Relaxed structures from a DFT study of a neutral Ga atom on Si's site in clean Si(001)-2×1, strained by −1.5% in its plane

They can include metastable forms and reference structures, such as a clean host or a free molecule. Learned potentials proposed many of the starting structures, and made any amorphous part.

A slab (GaH32Si223, net moment 1 μB), relaxed in r2SCAN+rVV10 with the first 64 atoms held:
256
Lattice="15.1441 0 0 0 15.1441 0 0 0 32.5" pbc="T T F"
H 1.122 1.893 6
H 2.664 1.893 6
H 4.908 1.893 6
H 6.45 1.893 6
H 8.694 1.893 6
H 10.236 1.893 6
H 12.48 1.893 6
H 14.022 1.893 6
H 1.122 5.679 6
H 2.664 5.679 6
H 4.908 5.679 6
H 6.45 5.679 6
H 8.694 5.679 6
H 10.236 5.679 6
H 12.48 5.679 6
H 14.022 5.679 6
H 1.122 9.465 6
H 2.664 9.465 6
H 4.908 9.465 6
H 6.45 9.465 6
H 8.694 9.465 6
H 10.236 9.465 6
H 12.48 9.465 6
H 14.022 9.465 6
H 1.122 13.251 6
H 2.664 13.251 6
H 4.908 13.251 6
H 6.45 13.251 6
H 8.694 13.251 6
H 10.236 13.251 6
H 12.48 13.251 6
H 14.022 13.251 6
Si 0 1.893 6.98
Si 3.786 1.893 6.98
Si 7.572 1.893 6.98
Si 11.358 1.893 6.98
Si 0 5.679 6.98
Si 3.786 5.679 6.98
Si 7.572 5.679 6.98
Si 11.358 5.679 6.98
Si 0 9.465 6.98
Si 3.786 9.465 6.98
Si 7.572 9.465 6.98
Si 11.358 9.465 6.98
Si 0 13.251 6.98
Si 3.786 13.251 6.98
Si 7.572 13.251 6.98
Si 11.358 13.251 6.98
Si 0 0 8.354
Si 3.786 0 8.354
Si 7.572 0 8.354
Si 11.358 0 8.354
Si 0 3.786 8.354
Si 3.786 3.786 8.354
Si 7.572 3.786 8.354
Si 11.358 3.786 8.354
Si 0 7.572 8.354
Si 3.786 7.572 8.354
Si 7.572 7.572 8.354
Si 11.358 7.572 8.354
Si 0 11.358 8.354
Si 3.786 11.358 8.354
Si 7.572 11.358 8.354
Si 11.358 11.358 8.354
Si 1.894 0.001 9.723
Si 5.679 0 9.729
Si 9.465 0 9.723
Si 13.251 0 9.726
Si 1.893 3.786 9.723
Si 5.679 3.786 9.73
Si 9.465 3.786 9.723
Si 13.251 3.786 9.729
Si 1.893 7.572 9.723
Si 5.679 7.572 9.729
Si 9.465 7.572 9.722
Si 13.251 7.572 9.729
Si 1.893 11.358 9.723
Si 5.679 11.358 9.73
Si 9.465 11.358 9.723
Si 13.251 11.358 9.73
Si 1.894 1.893 11.095
Si 5.68 1.892 11.105
Si 9.464 1.893 11.093
Si 13.251 1.89 11.103
Si 1.893 5.679 11.094
Si 5.679 5.679 11.106
Si 9.464 5.679 11.092
Si 13.25 5.679 11.105
Si 1.893 9.465 11.094
Si 5.679 9.465 11.106
Si 9.464 9.465 11.093
Si 13.251 9.465 11.106
Si 1.894 13.252 11.094
Si 5.679 13.252 11.106
Si 9.464 13.252 11.093
Si 13.251 13.254 11.104
Si 0.005 1.89 12.471
Si 3.781 1.894 12.475
Si 7.579 1.893 12.474
Si 11.352 1.891 12.471
Si 0.006 5.679 12.472
Si 3.78 5.68 12.474
Si 7.58 5.68 12.474
Si 11.35 5.68 12.472
Si 0.007 9.464 12.473
Si 3.779 9.465 12.475
Si 7.58 9.464 12.475
Si 11.35 9.465 12.473
Si 0.006 13.254 12.472
Si 3.78 13.252 12.475
Si 7.579 13.251 12.475
Si 11.351 13.254 12.471
Si 3.771 0.001 13.85
Si 7.58 0 13.85
Si 11.339 0.001 13.85
Si 0.011 3.782 13.842
Si 3.783 3.788 13.849
Si 7.587 3.786 13.848
Si 11.351 3.784 13.843
Si 0.009 7.571 13.848
Si 11.34 7.572 13.848
Si 0.014 11.36 13.843
Si 3.78 11.358 13.848
Si 7.588 11.357 13.848
Si 11.352 11.361 13.843
Si 0.008 0 13.85
Si 3.772 7.572 13.85
Si 7.58 7.571 13.85
Si 1.89 0 15.25
Si 5.675 0.002 15.202
Si 13.244 0.002 15.198
Si 1.894 3.782 15.234
Si 5.688 3.794 15.204
Si 9.473 3.783 15.24
Si 13.253 3.789 15.196
Si 1.888 7.57 15.247
Si 5.675 7.571 15.202
Si 9.46 7.571 15.249
Si 13.245 7.571 15.197
Si 1.894 11.359 15.239
Si 5.685 11.353 15.202
Si 9.474 11.361 15.241
Si 13.256 11.356 15.196
Si 9.458 0 15.252
Si 1.896 1.898 16.627
Si 5.679 1.897 16.565
Si 9.458 1.897 16.635
Si 13.246 1.897 16.562
Si 1.893 5.666 16.619
Si 5.682 5.684 16.576
Si 9.465 5.671 16.626
Si 13.25 5.681 16.566
Si 1.894 9.47 16.622
Si 5.68 9.463 16.57
Si 9.468 9.472 16.625
Si 13.253 9.463 16.563
Si 1.897 13.247 16.63
Si 5.679 13.249 16.562
Si 9.46 13.249 16.634
Si 13.25 13.25 16.559
Si 3.822 1.902 17.975
Si 7.532 1.903 17.983
Si 11.386 1.899 17.973
Si 15.109 1.901 17.962
Si 3.809 5.683 17.966
Si 7.553 5.691 17.977
Si 11.389 5.681 17.973
Si 15.113 5.677 17.965
Si 3.812 9.447 17.967
Si 7.55 9.455 17.968
Si 11.394 9.458 17.97
Si 15.112 9.458 17.967
Si 3.825 13.244 17.974
Si 7.532 13.245 17.979
Si 11.392 13.248 17.968
Si 15.109 13.245 17.965
Si 3.86 0.002 19.338
Si 7.527 -0.001 19.349
Si 11.434 -0.001 19.339
Si 15.118 0.003 19.323
Si 15.066 3.788 19.344
Si 3.864 7.563 19.335
Si 7.551 7.581 19.348
Si 15.126 7.565 19.346
Si 3.823 11.344 19.339
Si 7.48 11.346 19.35
Si 11.393 11.353 19.342
Si 15.07 11.351 19.34
Si 3.823 3.795 19.352
Si 7.475 3.8 19.358
Si 11.382 3.792 19.354
Si 11.448 7.572 19.358
Si 1.915 0.003 20.598
Si 9.487 0.014 20.604
Si 1.866 3.792 20.608
Si 9.423 3.804 20.614
Si 1.933 7.567 20.599
Si 9.5 7.578 20.608
Si 1.872 11.35 20.601
Si 9.435 11.36 20.602
Si 5.694 0.008 20.83
Si 13.289 0.009 20.799
Si 13.221 3.785 20.825
Ga 5.712 7.547 20.85
Si 13.298 7.556 20.813
Si 5.642 11.347 20.843
Si 13.226 11.351 20.82
Si 5.64 3.787 20.86
Si 1.889 13.249 21.94
Si 1.887 1.894 21.95
Si 9.459 1.904 21.96
Si 1.907 5.681 21.969
Si 9.449 5.696 21.982
Si 1.907 9.46 21.958
Si 9.465 9.489 21.978
Si 9.475 13.249 21.95
Si 13.259 1.886 22.227
Si 13.266 5.674 22.243
Si 13.287 9.445 22.22
Si 5.628 13.255 22.218
Si 13.282 13.264 22.205
Si 5.662 1.887 22.251
Si 5.675 5.651 22.298
Si 5.63 9.469 22.259
Si 3.665 1.783 23.517
Si 11.268 1.784 23.49
Si 0.095 2 23.505
Si 7.663 2.003 23.519
Si 0.107 5.555 23.516
Si 11.271 5.773 23.506
Si 11.311 9.304 23.493
Si 7.612 9.471 23.491
Si 0.115 9.57 23.505
Si 0.104 13.138 23.496
Si 7.628 13.207 23.464
Si 3.655 13.354 23.514
Si 11.303 13.398 23.469
Si 7.654 5.504 23.561
Si 3.689 5.758 23.55
Si 3.676 9.363 23.551
Si 8.59 0.019 24.242
Si 10.588 11.352 24.23
Si 0.989 15.142 24.247
Si 2.756 3.776 24.286
Si 10.385 3.774 24.265
Si 8.569 7.5 24.263
Si 0.991 7.561 24.262
Si 2.757 11.353 24.278
Si 8.318 11.342 24.684
Si 10.802 0.003 24.994
Si 8.188 3.745 25.048
Si 0.539 3.769 25.022
Si 3.194 7.56 25.02
Si 10.788 7.551 24.996
Si 0.538 11.362 25.008
Si 3.195 15.141 25.011

A slab (GaH32Si223, net moment 1 μB), relaxed in r2SCAN+rVV10 with the first 64 atoms held:
256
Lattice="15.1441 0 0 0 15.1441 0 0 0 32.5" pbc="T T F"
H 1.122 1.893 6
H 2.664 1.893 6
H 4.908 1.893 6
H 6.45 1.893 6
H 8.694 1.893 6
H 10.236 1.893 6
H 12.48 1.893 6
H 14.022 1.893 6
H 1.122 5.679 6
H 2.664 5.679 6
H 4.908 5.679 6
H 6.45 5.679 6
H 8.694 5.679 6
H 10.236 5.679 6
H 12.48 5.679 6
H 14.022 5.679 6
H 1.122 9.465 6
H 2.664 9.465 6
H 4.908 9.465 6
H 6.45 9.465 6
H 8.694 9.465 6
H 10.236 9.465 6
H 12.48 9.465 6
H 14.022 9.465 6
H 1.122 13.251 6
H 2.664 13.251 6
H 4.908 13.251 6
H 6.45 13.251 6
H 8.694 13.251 6
H 10.236 13.251 6
H 12.48 13.251 6
H 14.022 13.251 6
Si 0 1.893 6.98
Si 3.786 1.893 6.98
Si 7.572 1.893 6.98
Si 11.358 1.893 6.98
Si 0 5.679 6.98
Si 3.786 5.679 6.98
Si 7.572 5.679 6.98
Si 11.358 5.679 6.98
Si 0 9.465 6.98
Si 3.786 9.465 6.98
Si 7.572 9.465 6.98
Si 11.358 9.465 6.98
Si 0 13.251 6.98
Si 3.786 13.251 6.98
Si 7.572 13.251 6.98
Si 11.358 13.251 6.98
Si 0 0 8.354
Si 3.786 0 8.354
Si 7.572 0 8.354
Si 11.358 0 8.354
Si 0 3.786 8.354
Si 3.786 3.786 8.354
Si 7.572 3.786 8.354
Si 11.358 3.786 8.354
Si 0 7.572 8.354
Si 3.786 7.572 8.354
Si 7.572 7.572 8.354
Si 11.358 7.572 8.354
Si 0 11.358 8.354
Si 3.786 11.358 8.354
Si 7.572 11.358 8.354
Si 11.358 11.358 8.354
Si 1.893 -0.001 9.722
Si 5.68 0 9.73
Si 9.465 0 9.723
Si 1.893 3.786 9.722
Si 5.679 3.786 9.73
Si 9.465 3.786 9.723
Si 13.252 3.785 9.729
Si 1.893 7.572 9.722
Si 5.679 7.572 9.73
Si 9.465 7.572 9.723
Si 13.252 7.572 9.729
Si 1.892 11.361 9.721
Si 5.679 11.358 9.73
Si 9.465 11.358 9.723
Si 13.252 11.359 9.728
Si 13.252 15.141 9.728
Si 1.892 1.891 11.091
Si 5.681 1.892 11.107
Si 9.464 1.893 11.094
Si 13.254 1.889 11.102
Si 1.893 5.679 11.093
Si 5.68 5.679 11.107
Si 9.464 5.679 11.094
Si 13.25 5.678 11.106
Si 1.889 9.469 11.088
Si 5.68 9.465 11.107
Si 9.464 9.465 11.094
Si 13.253 9.467 11.103
Si 1.893 13.252 11.095
Si 5.68 13.251 11.108
Si 9.464 13.251 11.095
Si 13.249 13.25 11.109
Si 0.008 1.891 12.473
Si 3.777 1.891 12.47
Si 7.58 1.897 12.478
Si 11.356 1.888 12.467
Si 0.007 5.677 12.474
Si 3.778 5.68 12.473
Si 7.58 5.679 12.477
Si 11.351 5.678 12.473
Si 0.007 9.463 12.474
Si 3.772 9.471 12.466
Si 7.579 9.46 12.478
Si 11.354 9.468 12.467
Si 0.007 13.249 12.476
Si 11.348 13.25 12.477
Si 3.779 13.252 12.476
Si 7.58 13.251 12.478
Si 0.007 -0.001 13.85
Si 0.017 3.784 13.848
Si 3.78 3.783 13.842
Si 11.352 3.778 13.838
Si 0.008 7.57 13.85
Si 3.764 7.582 13.837
Si 11.342 7.578 13.839
Si 0.015 11.355 13.849
Si 3.778 11.358 13.849
Si 3.771 0.002 13.85
Si 7.58 0.002 13.851
Si 11.337 0.001 13.85
Si 7.59 3.789 13.857
Si 7.581 7.569 13.856
Si 7.588 11.355 13.85
Si 11.345 11.356 13.85
Si 5.675 0.009 15.203
Si 13.243 0 15.198
Si 1.901 3.784 15.243
Si 5.678 3.803 15.198
Si 9.485 3.793 15.242
Si 13.254 3.787 15.195
Si 1.889 7.563 15.247
Si 5.659 7.569 15.187
Si 9.472 7.559 15.243
Si 13.243 7.566 15.195
Si 1.898 11.352 15.248
Si 5.684 11.357 15.202
Si 13.254 11.354 15.198
Si 1.888 15.141 15.249
Si 9.457 0.004 15.255
Si 9.467 11.35 15.254
Si 1.894 1.892 16.629
Si 5.682 1.909 16.564
Si 9.455 1.903 16.637
Si 13.245 1.895 16.561
Si 1.891 5.67 16.636
Si 5.668 5.695 16.554
Si 9.478 5.677 16.624
Si 13.257 5.677 16.567
Si 1.894 9.457 16.631
Si 5.68 9.459 16.559
Si 9.457 9.451 16.635
Si 13.247 9.459 16.56
Si 1.893 13.245 16.633
Si 9.461 13.249 16.635
Si 13.25 13.249 16.561
Si 5.681 13.255 16.562
Si 3.823 1.894 17.969
Si 7.53 1.902 17.988
Si 11.387 1.896 17.971
Si 15.106 1.89 17.964
Si 3.823 5.669 17.956
Ga 7.545 5.672 17.985
Si 11.394 5.672 17.957
Si 15.11 5.664 17.967
Si 3.824 9.452 17.97
Si 7.53 9.462 17.984
Si 11.389 9.454 17.97
Si 15.106 9.453 17.966
Si 3.824 13.247 17.971
Si 11.392 13.248 17.971
Si 15.106 13.241 17.972
Si 7.535 13.253 17.98
Si 3.862 -0.001 19.34
Si 7.532 0.005 19.343
Si 11.438 0 19.342
Si 3.823 3.784 19.348
Si 15.059 3.774 19.349
Si 3.867 7.554 19.34
Si 11.429 7.564 19.349
Si 15.115 7.557 19.337
Si 3.815 11.348 19.338
Si 11.392 11.35 19.341
Si 15.062 11.343 19.343
Si 7.484 11.358 19.344
Si 15.114 15.142 19.336
Si 7.473 3.771 19.383
Si 11.376 3.79 19.351
Si 7.529 7.602 19.382
Si 1.919 0 20.603
Si 9.489 0.038 20.599
Si 1.865 3.779 20.604
Si 9.42 3.789 20.62
Si 1.922 7.565 20.601
Si 9.487 7.601 20.624
Si 1.865 11.352 20.602
Si 9.435 11.373 20.6
Si 5.7 0.002 20.827
Si 13.211 3.766 20.828
Si 13.284 7.545 20.814
Si 5.699 7.561 20.837
Si 5.641 11.344 20.827
Si 13.219 11.338 20.826
Si 13.286 15.139 20.817
Si 5.642 3.754 20.851
Si 1.886 13.248 21.948
Si 9.476 13.277 21.928
Si 1.893 1.889 21.962
Si 9.481 1.912 21.987
Si 1.888 5.673 21.955
Si 9.452 5.7 21.962
Si 1.892 9.458 21.952
Si 9.483 9.519 22.001
Si 13.252 1.874 22.248
Si 5.665 5.66 22.249
Si 13.253 5.657 22.239
Si 5.623 9.447 22.241
Si 13.272 9.431 22.228
Si 5.638 13.245 22.226
Si 13.269 13.243 22.22
Si 5.656 1.872 22.271
Si 11.278 1.725 23.543
Si 3.67 1.752 23.539
Si 0.099 1.991 23.513
Si 7.664 1.98 23.522
Si 0.096 5.547 23.511
Si 7.652 5.513 23.526
Si 11.253 5.724 23.494
Si 3.673 5.77 23.514
Si 3.66 9.334 23.536
Si 11.316 9.257 23.536
Si 7.622 9.454 23.481
Si 0.107 9.559 23.506
Si 0.099 13.126 23.503
Si 7.645 13.182 23.456
Si 3.661 13.349 23.516
Si 11.272 13.337 23.463
Si 10.53 11.289 24.23
Si 10.37 3.72 24.262
Si 2.781 3.764 24.26
Si 0.986 7.55 24.254
Si 8.57 7.487 24.262
Si 2.772 11.342 24.26
Si 0.981 15.128 24.26
Si 8.589 15.139 24.257
Si 8.268 11.32 24.726
Si 8.157 3.746 25.026
Si 0.569 3.77 25.013
Si 3.192 7.543 25.023
Si 10.785 7.49 25.012
Si 0.558 11.346 25.007
Si 3.186 15.117 25.032
Si 10.797 15.074 25.022

A slab (GaH32Si223, net moment 0.7 μB), relaxed in r2SCAN+rVV10 with the first 64 atoms held:
256
Lattice="15.1441 0 0 0 15.1441 0 0 0 32.5" pbc="T T F"
H 1.122 1.893 6
H 2.664 1.893 6
H 4.908 1.893 6
H 6.45 1.893 6
H 8.694 1.893 6
H 10.236 1.893 6
H 12.48 1.893 6
H 14.022 1.893 6
H 1.122 5.679 6
H 2.664 5.679 6
H 4.908 5.679 6
H 6.45 5.679 6
H 8.694 5.679 6
H 10.236 5.679 6
H 12.48 5.679 6
H 14.022 5.679 6
H 1.122 9.465 6
H 2.664 9.465 6
H 4.908 9.465 6
H 6.45 9.465 6
H 8.694 9.465 6
H 10.236 9.465 6
H 12.48 9.465 6
H 14.022 9.465 6
H 1.122 13.251 6
H 2.664 13.251 6
H 4.908 13.251 6
H 6.45 13.251 6
H 8.694 13.251 6
H 10.236 13.251 6
H 12.48 13.251 6
H 14.022 13.251 6
Si 0 1.893 6.98
Si 3.786 1.893 6.98
Si 7.572 1.893 6.98
Si 11.358 1.893 6.98
Si 0 5.679 6.98
Si 3.786 5.679 6.98
Si 7.572 5.679 6.98
Si 11.358 5.679 6.98
Si 0 9.465 6.98
Si 3.786 9.465 6.98
Si 7.572 9.465 6.98
Si 11.358 9.465 6.98
Si 0 13.251 6.98
Si 3.786 13.251 6.98
Si 7.572 13.251 6.98
Si 11.358 13.251 6.98
Si 0 0 8.354
Si 3.786 0 8.354
Si 7.572 0 8.354
Si 11.358 0 8.354
Si 0 3.786 8.354
Si 3.786 3.786 8.354
Si 7.572 3.786 8.354
Si 11.358 3.786 8.354
Si 0 7.572 8.354
Si 3.786 7.572 8.354
Si 7.572 7.572 8.354
Si 11.358 7.572 8.354
Si 0 11.358 8.354
Si 3.786 11.358 8.354
Si 7.572 11.358 8.354
Si 11.358 11.358 8.354
Si 1.893 0.002 9.724
Si 5.679 0.003 9.731
Si 13.251 -0.001 9.731
Si 1.893 3.79 9.725
Si 5.675 3.788 9.726
Si 9.471 3.779 9.715
Si 13.251 3.787 9.732
Si 1.893 7.574 9.725
Si 5.679 7.575 9.733
Si 9.466 7.569 9.726
Si 13.251 7.571 9.732
Si 1.893 11.358 9.724
Si 5.673 11.365 9.723
Si 9.468 11.356 9.719
Si 13.25 11.355 9.732
Si 9.466 15.141 9.724
Si 1.895 1.896 11.095
Si 5.682 1.898 11.111
Si 9.465 1.891 11.097
Si 13.252 1.893 11.108
Si 1.9 5.682 11.099
Si 5.689 5.674 11.106
Si 9.464 5.663 11.086
Si 13.25 5.679 11.112
Si 1.893 9.466 11.098
Si 5.68 9.481 11.1
Si 9.455 9.469 11.093
Si 13.243 9.462 11.113
Si 9.462 13.246 11.098
Si 13.25 13.249 11.108
Si 1.892 13.252 11.095
Si 5.679 13.253 11.11
Si 0.01 1.894 12.476
Si 3.78 1.9 12.477
Si 7.583 1.889 12.482
Si 11.352 1.893 12.477
Si 0.011 5.681 12.477
Si 3.789 5.691 12.479
Si 7.59 5.669 12.456
Si 11.346 5.682 12.478
Si 0.005 9.463 12.477
Si 3.78 9.465 12.477
Si 7.569 9.475 12.456
Si 11.339 9.455 12.481
Si 11.349 13.247 12.478
Si 0.007 13.25 12.477
Si 3.777 13.254 12.477
Si 7.578 13.253 12.481
Si 7.595 3.791 13.842
Si 7.586 11.352 13.844
Si 0.01 0 13.851
Si 3.77 0.004 13.852
Si 7.582 0 13.854
Si 0.021 3.787 13.852
Si 3.783 3.795 13.852
Si 11.351 3.788 13.852
Si 0.009 7.572 13.855
Si 3.768 7.579 13.867
Ga 7.587 7.57 13.865
Si 11.339 7.568 13.868
Si 0.015 11.357 13.852
Si 3.777 11.359 13.852
Si 11.345 11.352 13.852
Si 11.341 15.142 13.851
Si 5.674 0.005 15.201
Si 13.246 -0.001 15.201
Si 5.693 3.802 15.198
Si 13.259 3.786 15.2
Si 5.657 7.588 15.221
Si 13.25 7.57 15.2
Si 5.685 11.355 15.201
Si 13.253 11.356 15.2
Si 1.889 0.003 15.254
Si 1.903 3.79 15.253
Si 9.471 3.792 15.253
Si 1.883 7.576 15.253
Si 9.477 7.561 15.281
Si 9.464 11.344 15.251
Si 1.897 11.36 15.253
Si 9.462 15.141 15.254
Si 1.895 1.897 16.638
Si 5.682 1.904 16.562
Si 9.469 1.895 16.637
Si 13.254 1.893 16.565
Si 1.899 5.683 16.64
Si 5.675 5.693 16.57
Si 13.255 5.679 16.567
Si 1.892 9.467 16.641
Si 5.66 9.467 16.581
Si 9.477 9.455 16.648
Si 13.248 9.463 16.567
Si 9.465 13.242 16.636
Si 13.251 13.249 16.564
Si 1.892 13.253 16.639
Si 5.678 13.251 16.563
Si 9.49 5.678 16.656
Si 3.827 1.897 17.976
Si 7.537 1.898 17.974
Si 11.399 1.89 17.978
Si 15.109 1.896 17.977
Si 3.826 5.677 17.985
Si 7.54 5.682 17.97
Si 11.41 5.665 17.994
Si 15.111 5.678 17.977
Si 3.815 9.48 17.994
Si 7.534 9.467 17.971
Si 11.399 9.469 17.989
Si 15.104 9.469 17.978
Si 7.534 13.25 17.974
Si 11.396 13.248 17.976
Si 3.824 13.254 17.977
Si 15.105 13.252 17.977
Si 7.54 0.001 19.346
Si 15.112 0.002 19.35
Si 7.541 7.574 19.347
Si 15.112 7.573 19.349
Si 3.871 0.003 19.351
Si 3.819 3.786 19.356
Si 7.493 3.791 19.35
Si 11.405 3.777 19.363
Si 15.064 3.787 19.355
Si 3.871 7.575 19.354
Si 11.447 7.57 19.355
Si 3.811 11.369 19.363
Si 7.488 11.357 19.351
Si 11.397 11.361 19.359
Si 15.059 11.361 19.354
Si 11.444 15.142 19.352
Si 1.922 0.004 20.608
Si 9.494 0 20.605
Si 1.865 3.787 20.614
Si 9.441 3.786 20.607
Si 1.922 7.576 20.609
Si 9.495 7.572 20.607
Si 1.858 11.368 20.618
Si 9.437 11.36 20.607
Si 5.714 0.001 20.834
Si 13.285 0.001 20.838
Si 5.651 3.787 20.835
Si 13.228 3.78 20.848
Si 5.715 7.575 20.835
Si 13.287 7.571 20.84
Si 5.648 11.361 20.838
Si 13.222 11.362 20.844
Si 1.895 1.894 21.962
Si 9.467 1.893 21.957
Si 1.895 5.683 21.961
Si 9.468 5.68 21.959
Si 1.893 9.469 21.96
Si 9.467 9.466 21.958
Si 1.89 13.26 21.967
Si 9.465 13.253 21.959
Si 5.683 1.894 22.248
Si 5.683 5.681 22.249
Si 13.257 1.889 22.26
Si 13.255 5.678 22.256
Si 5.681 9.467 22.251
Si 13.254 9.464 22.253
Si 5.681 13.253 22.252
Si 13.255 13.255 22.257
Si 3.689 1.783 23.513
Si 11.256 1.782 23.514
Si 0.108 2 23.521
Si 7.676 2.003 23.512
Si 0.106 5.566 23.519
Si 7.676 5.565 23.513
Si 3.689 5.796 23.513
Si 11.258 5.792 23.516
Si 3.686 9.359 23.513
Si 11.258 9.351 23.514
Si 0.104 9.574 23.516
Si 7.676 9.575 23.513
Si 0.101 13.142 23.525
Si 7.674 13.138 23.516
Si 3.687 13.367 23.516
Si 11.257 13.365 23.514
Si 2.804 3.789 24.254
Si 10.362 3.787 24.253
Si 0.998 7.57 24.258
Si 8.564 7.57 24.256
Si 2.793 11.363 24.254
Si 10.372 11.358 24.255
Si 1.002 15.142 24.264
Si 8.564 15.142 24.255
Si 3.216 0.004 25.015
Si 10.775 0.001 25.011
Si 0.594 3.784 25.01
Si 8.151 3.784 25.01
Si 3.21 7.576 25.01
Si 10.776 7.573 25.013
Si 0.582 11.356 25.012
Si 8.16 11.355 25.008
